Relaxed surfaces of TaMnSb (P4/nmm)

Miller indices refer to the conventional cell with roughly a = 4.1 Å, c = 7.0 Å. A slab's termination, or an adsorbate's site, needn't be the most stable one. Unless it was free, the lattice is the bulk crystal's, which may come from another functional.

A (001) slab (4 Mn, 4 Sb and 4 Ta atoms, net moment 0.4 μB), relaxed in r2SCAN:
12
Lattice="4.0813 0 0 0 4.0813 0 0 0 26.2322" pbc="T T F"
Sb 1.02 1.02 7.443
Mn 3.061 3.061 7.604
Ta 3.061 1.02 9.616
Ta 1.02 3.061 9.616
Mn 1.02 1.02 11.743
Sb 3.061 3.061 11.714
Sb 1.02 1.02 14.518
Mn 3.061 3.061 14.489
Ta 3.061 1.02 16.616
Ta 1.02 3.061 16.616
Mn 1.02 1.02 18.629
Sb 3.061 3.061 18.789

A (111) slab (16 Mn, 16 Sb and 16 Ta atoms), relaxed in r2SCAN:
48
Lattice="5.7719 0 0 0 15.1852 0 0 0 23.9822" pbc="T T F"
Sb 0 1.221 7.213
Sb 2.886 8.814 7.213
Mn 2.886 1.398 7.54
Mn 0 8.991 7.54
Ta 1.383 6.557 8.151
Ta 4.389 6.557 8.151
Ta 1.503 14.15 8.151
Ta 4.269 14.15 8.151
Mn 0 3.972 8.335
Sb 2.886 4.13 8.336
Mn 2.886 11.565 8.335
Sb 0 11.723 8.336
Mn 0 0.391 10.019
Mn 2.886 7.984 10.019
Sb 2.886 0.321 10.257
Sb 0 7.913 10.257
Ta 1.441 5.411 10.664
Ta 4.331 5.411 10.664
Ta 1.445 13.004 10.664
Ta 4.327 13.004 10.664
Mn 2.886 2.943 11.057
Mn 0 10.535 11.057
Sb 0 2.913 11.174
Sb 2.886 10.506 11.174
Sb 2.886 6.787 12.809
Sb 0 14.38 12.809
Mn 0 6.758 12.925
Mn 2.886 14.35 12.925
Ta 1.445 4.289 13.318
Ta 4.327 4.289 13.318
Ta 1.441 11.882 13.318
Ta 4.331 11.882 13.318
Sb 2.886 1.787 13.725
Sb 0 9.38 13.725
Mn 0 1.716 13.963
Mn 2.886 9.309 13.963
Sb 0 5.57 15.647
Mn 2.886 5.728 15.647
Sb 2.886 13.163 15.647
Mn 0 13.321 15.647
Ta 1.503 3.143 15.831
Ta 4.269 3.143 15.831
Ta 1.383 10.736 15.831
Ta 4.389 10.736 15.831
Mn 2.886 0.709 16.442
Mn 0 8.302 16.442
Sb 0 0.887 16.77
Sb 2.886 8.479 16.77

A (201) slab (12 Mn, 12 Sb and 12 Ta atoms), relaxed in r2SCAN with the first 16 atoms held:
36
Lattice="4.0813 0 0 0 14.6265 0 0 0 27.4148" pbc="T T F"
Mn 3.061 0.076 11.369
Sb 1.02 7.335 11.354
Sb 3.061 2.736 12.142
Mn 1.02 9.995 12.126
Ta 1.02 4.751 12.728
Ta 3.061 12.064 12.728
Mn 3.061 6.82 13.329
Sb 1.02 14.079 13.313
Mn 1.02 2.112 14.086
Sb 3.061 9.48 14.102
Ta 3.061 4.181 14.687
Ta 1.02 11.495 14.687
Sb 1.02 6.196 15.273
Mn 3.061 13.564 15.288
Mn 1.02 8.856 16.046
Sb 3.061 1.597 16.061
Sb 3.061 4.189 8.022
Sb 1.02 0.389 8.892
Ta 1.02 6.018 8.882
Ta 3.061 13.249 9.176
Mn 3.061 1.892 9.303
Mn 3.061 7.948 9.343
Mn 1.02 3.433 10.143
Sb 3.061 10.625 10.095
Ta 3.061 5.348 10.751
Ta 1.02 12.59 10.881
Ta 3.061 10.969 16.532
Ta 1.02 3.584 16.663
Mn 3.061 5.499 17.271
Sb 1.02 12.933 17.32
Mn 1.02 0.983 18.073
Mn 1.02 7.04 18.111
Ta 1.02 10.309 18.239
Ta 3.061 2.914 18.532
Sb 3.061 8.541 18.523
Sb 1.02 4.742 19.394

A (223) slab (20 Mn, 20 Sb and 20 Ta atoms, net moment 0.4 μB), relaxed in r2SCAN:
60
Lattice="5.7719 0 0 2.8859 16.4996 0 0 0 26.2098" pbc="T T F"
Sb 5.772 0.971 7.207
Mn 2.886 1.069 7.529
Sb 2.886 12.638 7.464
Mn 5.772 12.663 7.629
Ta 4.369 15.094 7.765
Ta 7.175 15.094 7.765
Sb 2.886 8.343 8.434
Mn 5.772 8.445 8.726
Mn 5.772 3.416 8.789
Sb 2.886 3.56 8.829
Ta 1.382 5.975 9.009
Ta 4.39 5.975 9.009
Mn 2.886 10.886 9.866
Mn 2.886 16.177 9.861
Sb 5.772 10.952 10.05
Ta 4.315 13.508 10.027
Ta 7.228 13.508 10.027
Sb 5.772 16.068 10.052
Mn 2.886 7.098 11.082
Ta 1.446 4.466 11.323
Ta 4.326 4.466 11.323
Sb 5.772 7.008 11.282
Sb 5.772 1.947 11.417
Mn 2.886 1.963 11.365
Ta 4.319 11.953 12.427
Ta 7.225 11.953 12.427
Sb 2.886 14.515 12.353
Mn 5.772 14.516 12.405
Mn 5.772 9.442 12.527
Sb 2.886 9.417 12.558
Sb 2.886 5.489 13.652
Mn 5.772 5.464 13.683
Mn 5.772 0.39 13.805
Ta 1.453 2.953 13.783
Ta 4.319 2.953 13.783
Sb 2.886 0.391 13.857
Mn 2.886 12.943 14.845
Sb 5.772 12.959 14.792
Sb 5.772 7.898 14.927
Ta 4.326 10.44 14.886
Ta 7.218 10.44 14.886
Mn 2.886 7.808 15.128
Ta 1.457 1.398 16.183
Ta 4.315 1.398 16.183
Sb 5.772 3.954 16.16
Sb 2.886 15.338 16.157
Mn 2.886 4.02 16.344
Mn 5.772 15.229 16.349
Ta 4.39 8.931 17.201
Ta 7.153 8.931 17.201
Sb 2.886 11.346 17.381
Mn 5.772 11.49 17.421
Mn 5.772 6.462 17.484
Sb 2.886 6.563 17.776
Ta 4.289 16.312 18.445
Ta 7.255 16.312 18.445
Mn 5.772 2.243 18.581
Sb 2.886 2.269 18.746
Mn 2.886 13.837 18.681
Sb 5.772 13.935 19.003

A (112) slab (20 Mn, 20 Sb and 20 Ta atoms), relaxed in r2SCAN:
60
Lattice="5.7719 0 0 0 18.1807 0 0 0 24.3249" pbc="T T F"
Sb 2.886 6.711 7.308
Sb 2.886 15.802 7.308
Mn 0 6.71 7.48
Mn 0 15.8 7.48
Sb 2.886 2.442 7.689
Sb 2.886 11.532 7.689
Ta 1.403 0.015 7.901
Ta 4.369 0.015 7.901
Ta 1.403 9.105 7.901
Ta 4.369 9.105 7.901
Mn 0 2.486 7.988
Mn 0 11.576 7.988
Mn 2.886 4.707 9.479
Mn 2.886 13.797 9.479
Sb 0 4.741 9.674
Sb 0 13.831 9.674
Ta 1.458 7.265 9.961
Ta 4.313 7.265 9.961
Ta 1.458 16.355 9.961
Ta 4.313 16.355 9.961
Mn 2.886 0.827 10.126
Mn 2.886 9.918 10.126
Sb 0 0.703 10.293
Sb 0 9.794 10.293
Mn 0 2.92 11.899
Sb 2.886 2.899 11.917
Mn 0 12.01 11.899
Sb 2.886 11.99 11.917
Ta 1.454 5.425 12.162
Ta 4.318 5.425 12.162
Ta 1.454 14.516 12.162
Ta 4.318 14.516 12.162
Mn 0 7.931 12.426
Sb 2.886 7.952 12.408
Mn 0 17.022 12.426
Sb 2.886 17.042 12.408
Sb 0 1.057 14.032
Sb 0 10.148 14.032
Mn 2.886 0.933 14.199
Mn 2.886 10.024 14.199
Ta 1.458 3.586 14.364
Ta 4.313 3.586 14.364
Ta 1.458 12.676 14.364
Ta 4.313 12.676 14.364
Sb 0 6.11 14.651
Sb 0 15.2 14.651
Mn 2.886 6.144 14.846
Mn 2.886 15.234 14.846
Mn 0 8.365 16.337
Mn 0 17.456 16.337
Ta 1.403 1.746 16.424
Ta 4.369 1.746 16.424
Ta 1.403 10.836 16.424
Ta 4.369 10.836 16.424
Sb 2.886 8.409 16.636
Sb 2.886 17.499 16.636
Mn 0 4.141 16.845
Mn 0 13.231 16.845
Sb 2.886 4.14 17.017
Sb 2.886 13.23 17.017

A (113) slab (24 Mn, 24 Sb and 24 Ta atoms), relaxed in r2SCAN:
72
Lattice="5.7719 0 0 0 22.296 0 0 0 25.5189" pbc="T T F"
Sb 0 8.852 7.389
Sb 2.886 20 7.389
Mn 2.886 8.82 7.567
Mn 0 19.968 7.567
Ta 1.485 11.114 8.392
Ta 4.287 11.114 8.392
Ta 1.401 22.262 8.392
Ta 4.371 22.262 8.392
Sb 2.886 2.396 8.653
Sb 0 13.544 8.653
Mn 0 2.378 8.967
Mn 2.886 13.525 8.967
Sb 2.886 6.468 9.26
Mn 0 6.612 9.297
Sb 0 17.616 9.26
Mn 2.886 17.76 9.297
Ta 1.437 8.929 10.084
Ta 4.334 8.929 10.084
Ta 1.448 20.077 10.084
Ta 4.323 20.077 10.084
Mn 2.886 0.351 10.71
Mn 0 11.499 10.71
Sb 0 0.178 10.885
Sb 2.886 11.326 10.885
Mn 2.886 4.153 10.981
Mn 0 15.301 10.981
Sb 0 4.248 11.08
Sb 2.886 15.396 11.08
Ta 1.446 6.663 11.868
Ta 4.326 6.663 11.868
Ta 1.44 17.811 11.868
Ta 4.332 17.811 11.868
Sb 0 9.108 12.599
Mn 2.886 9.061 12.634
Mn 0 20.209 12.634
Sb 2.886 20.256 12.599
Mn 0 2.028 12.885
Sb 2.886 1.981 12.92
Sb 0 13.129 12.92
Mn 2.886 13.176 12.885
Ta 1.44 4.426 13.651
Ta 4.332 4.426 13.651
Ta 1.446 15.574 13.651
Ta 4.326 15.574 13.651
Sb 2.886 6.841 14.439
Sb 0 17.989 14.439
Mn 0 6.937 14.538
Mn 2.886 18.085 14.538
Sb 2.886 10.911 14.634
Sb 0 22.059 14.634
Mn 0 10.738 14.809
Mn 2.886 21.886 14.809
Ta 1.448 2.16 15.435
Ta 4.323 2.16 15.435
Ta 1.437 13.308 15.435
Ta 4.334 13.308 15.435
Mn 2.886 4.477 16.222
Mn 0 15.625 16.222
Sb 0 4.622 16.258
Sb 2.886 15.77 16.258
Mn 2.886 8.712 16.552
Mn 0 19.86 16.552
Sb 0 8.694 16.866
Sb 2.886 19.842 16.866
Ta 1.485 11.123 17.127
Ta 4.287 11.123 17.127
Ta 1.401 22.271 17.127
Ta 4.371 22.271 17.127
Mn 0 2.269 17.952
Mn 2.886 13.417 17.952
Sb 2.886 2.238 18.13
Sb 0 13.386 18.13

A (100) slab (12 Mn, 12 Sb and 12 Ta atoms), relaxed in r2SCAN:
36
Lattice="4.0813 0 0 0 14.0455 0 0 0 25.1034" pbc="T T F"
Sb 1.02 5.145 7.202
Sb 1.02 12.168 7.202
Mn 1.02 2.293 7.475
Mn 1.02 9.316 7.475
Ta 3.061 0.159 7.559
Ta 3.061 7.182 7.559
Mn 3.061 4.921 9.306
Mn 3.061 11.944 9.306
Ta 1.02 0.063 9.478
Ta 1.02 7.086 9.478
Sb 3.061 2.169 9.565
Sb 3.061 9.191 9.565
Ta 3.061 0.012 11.525
Sb 1.02 4.948 11.476
Ta 3.061 7.034 11.525
Sb 1.02 11.971 11.476
Mn 1.02 2.151 11.569
Mn 1.02 9.174 11.569
Mn 3.061 4.872 13.535
Mn 3.061 11.895 13.535
Sb 3.061 2.075 13.628
Ta 1.02 7.011 13.578
Sb 3.061 9.098 13.628
Ta 1.02 14.034 13.578
Sb 1.02 4.854 15.538
Sb 1.02 11.877 15.538
Ta 3.061 6.96 15.626
Ta 3.061 13.982 15.626
Mn 1.02 2.102 15.797
Mn 1.02 9.125 15.797
Ta 1.02 6.863 17.545
Ta 1.02 13.886 17.545
Mn 3.061 4.729 17.629
Mn 3.061 11.752 17.629
Sb 3.061 1.877 17.902
Sb 3.061 8.9 17.902

A (113) slab (24 Mn, 24 Sb and 24 Ta atoms, net moment 0.5 μB), relaxed in r2SCAN:
72
Lattice="5.7719 0 0 0 22.296 0 0 0 27.337" pbc="T T F"
Sb 2.886 20.065 7.373
Mn 0 20.028 7.55
Ta 1.401 0.017 8.414
Ta 4.371 0.017 8.414
Sb 2.886 2.441 8.691
Mn 0 2.42 9.008
Sb 2.886 6.606 9.23
Sb 0 17.639 9.221
Mn 2.886 17.784 9.273
Mn 0 6.566 9.411
Ta 1.447 20.107 10.066
Ta 4.324 20.107 10.066
Ta 1.4 8.846 10.242
Ta 4.372 8.846 10.242
Sb 2.886 11.271 10.449
Mn 2.886 0.381 10.745
Mn 0 11.251 10.768
Sb 0 0.208 10.912
Mn 2.886 4.242 10.962
Sb 2.886 15.391 10.979
Mn 0 15.49 11.128
Sb 0 4.24 11.166
Ta 1.449 17.843 11.824
Ta 4.323 17.843 11.824
Ta 1.459 6.657 11.945
Ta 4.313 6.657 11.945
Mn 2.886 9.207 12.534
Mn 0 20.247 12.64
Sb 2.886 20.284 12.584
Sb 0 9.049 12.729
Mn 2.886 13.096 12.702
Sb 0 13.132 12.846
Mn 0 2.005 12.978
Sb 2.886 2.02 12.965
Ta 1.452 15.571 13.599
Ta 4.32 15.571 13.599
Ta 1.434 4.425 13.738
Ta 4.338 4.425 13.738
Sb 0 17.976 14.372
Mn 2.886 17.991 14.359
Sb 2.886 6.864 14.491
Mn 0 6.9 14.635
Sb 2.886 10.947 14.607
Mn 2.886 22.045 14.697
Mn 0 10.789 14.803
Sb 0 22.008 14.753
Ta 1.427 13.339 15.391
Ta 4.345 13.339 15.391
Ta 1.437 2.153 15.513
Ta 4.335 2.153 15.513
Mn 2.886 4.506 16.209
Sb 2.886 15.756 16.171
Sb 0 4.605 16.358
Mn 0 15.754 16.375
Sb 2.886 19.788 16.425
Mn 2.886 8.745 16.569
Mn 0 19.615 16.592
Sb 0 8.725 16.888
Ta 1.486 11.15 17.095
Ta 4.286 11.15 17.095
Ta 1.439 22.185 17.271
Ta 4.333 22.185 17.271
Mn 2.886 13.43 17.926
Mn 0 2.212 18.064
Sb 2.886 2.357 18.116
Sb 0 13.39 18.107
Mn 2.886 17.576 18.329
Sb 0 17.555 18.646
Ta 1.485 19.979 18.923
Ta 4.287 19.979 18.923
Mn 2.886 22.264 19.787
Sb 0 22.227 19.964

A (110) slab (16 Mn, 16 Sb and 16 Ta atoms), relaxed in r2SCAN with the first 16 atoms held:
48
Lattice="5.7719 0 0 0 14.0455 0 0 0 26.4438" pbc="T T F"
Ta 1.443 0 11.779
Ta 4.329 0 11.779
Ta 1.443 7.023 11.779
Ta 4.329 7.023 11.779
Sb 0 2.098 13.222
Mn 2.886 2.155 13.222
Mn 0 4.868 13.222
Sb 2.886 4.924 13.222
Sb 0 9.121 13.222
Mn 2.886 9.177 13.222
Mn 0 11.891 13.222
Sb 2.886 11.947 13.222
Ta 1.443 0 14.665
Ta 4.329 0 14.665
Ta 1.443 7.023 14.665
Ta 4.329 7.023 14.665
Sb 0 1.866 7.281
Sb 2.886 5.157 7.281
Mn 2.886 2.276 7.562
Mn 0 4.747 7.562
Ta 1.499 0.14 9.008
Ta 4.273 0.14 9.008
Ta 1.387 6.883 9.008
Ta 4.385 6.883 9.008
Sb 2.886 9.072 10.108
Sb 0 11.997 10.108
Mn 0 2.113 10.216
Mn 2.886 4.91 10.216
Mn 0 9.145 10.181
Mn 2.886 11.924 10.181
Sb 2.886 2.173 10.442
Sb 0 4.849 10.442
Sb 2.886 9.196 16.002
Sb 0 11.872 16.002
Mn 0 9.136 16.228
Mn 2.886 11.932 16.228
Sb 2.886 2.049 16.336
Mn 0 2.122 16.263
Mn 2.886 4.901 16.263
Sb 0 4.974 16.336
Ta 1.499 7.163 17.436
Ta 4.273 7.163 17.436
Ta 1.387 13.906 17.436
Ta 4.385 13.906 17.436
Mn 2.886 9.299 18.882
Mn 0 11.769 18.882
Sb 0 8.889 19.162
Sb 2.886 12.179 19.162

A (211) slab (24 Mn, 24 Sb and 24 Ta atoms), relaxed in r2SCAN with the first 28 atoms held:
72
Lattice="9.1262 0 0 1.8252 14.5122 0 0 0 25.2985" pbc="T T F"
Mn 6.845 3.807 10.782
Mn 3.194 11.063 10.782
Mn 9.582 6.663 10.983
Mn 5.932 13.919 10.983
Ta 2.282 1.722 11.324
Ta 7.757 8.978 11.324
Sb 9.582 3.982 11.68
Sb 5.932 11.238 11.68
Sb 3.194 6.947 11.852
Sb 8.67 14.203 11.852
Ta 5.019 1.951 12.208
Ta 1.369 9.207 12.208
Mn 3.194 4.266 12.549
Mn 8.67 11.522 12.549
Mn 5.932 7.122 12.75
Mn 2.282 14.378 12.75
Ta 7.757 2.181 13.091
Ta 4.107 9.437 13.091
Sb 5.932 4.441 13.446
Sb 2.282 11.697 13.446
Sb 3.194 0.15 13.619
Sb 8.67 7.406 13.619
Ta 1.369 2.41 13.974
Ta 6.845 9.667 13.974
Mn 8.67 4.725 14.315
Mn 5.019 11.982 14.315
Mn 5.932 0.325 14.516
Mn 2.282 7.581 14.516
Mn 7.629 5.789 7.571
Mn 3.978 13.045 7.571
Ta 0.361 0.732 8.001
Sb 7.711 2.972 8.027
Ta 5.837 7.988 8.001
Sb 4.06 10.228 8.027
Sb 1.341 6.288 8.201
Sb 6.816 13.544 8.201
Ta 2.975 0.995 8.783
Ta 8.451 8.251 8.783
Mn 1.293 3.406 8.886
Mn 6.768 10.662 8.886
Mn 4.045 6.201 9.134
Mn 9.521 13.457 9.134
Ta 5.984 1.272 9.587
Ta 2.333 8.528 9.587
Sb 4.111 3.446 9.74
Sb 9.587 10.703 9.74
Sb 6.768 6.453 10.197
Sb 3.118 13.709 10.197
Ta 8.683 1.488 10.466
Ta 5.032 8.744 10.466
Ta 4.094 2.644 14.832
Ta 9.57 9.9 14.832
Sb 2.358 4.935 15.102
Sb 7.834 12.191 15.102
Sb 8.665 0.686 15.558
Sb 5.015 7.942 15.558
Ta 6.793 2.86 15.712
Ta 3.142 10.116 15.712
Mn 5.081 5.187 16.165
Mn 10.557 12.443 16.165
Mn 2.358 0.727 16.412
Mn 7.833 7.983 16.412
Ta 0.675 3.137 16.516
Ta 6.151 10.393 16.516
Sb 7.786 5.1 17.098
Sb 4.135 12.356 17.098
Sb 5.066 1.16 17.271
Ta 3.29 3.4 17.297
Sb 1.415 8.416 17.271
Ta 8.765 10.656 17.297
Mn 1.498 5.599 17.727
Mn 6.973 12.855 17.727
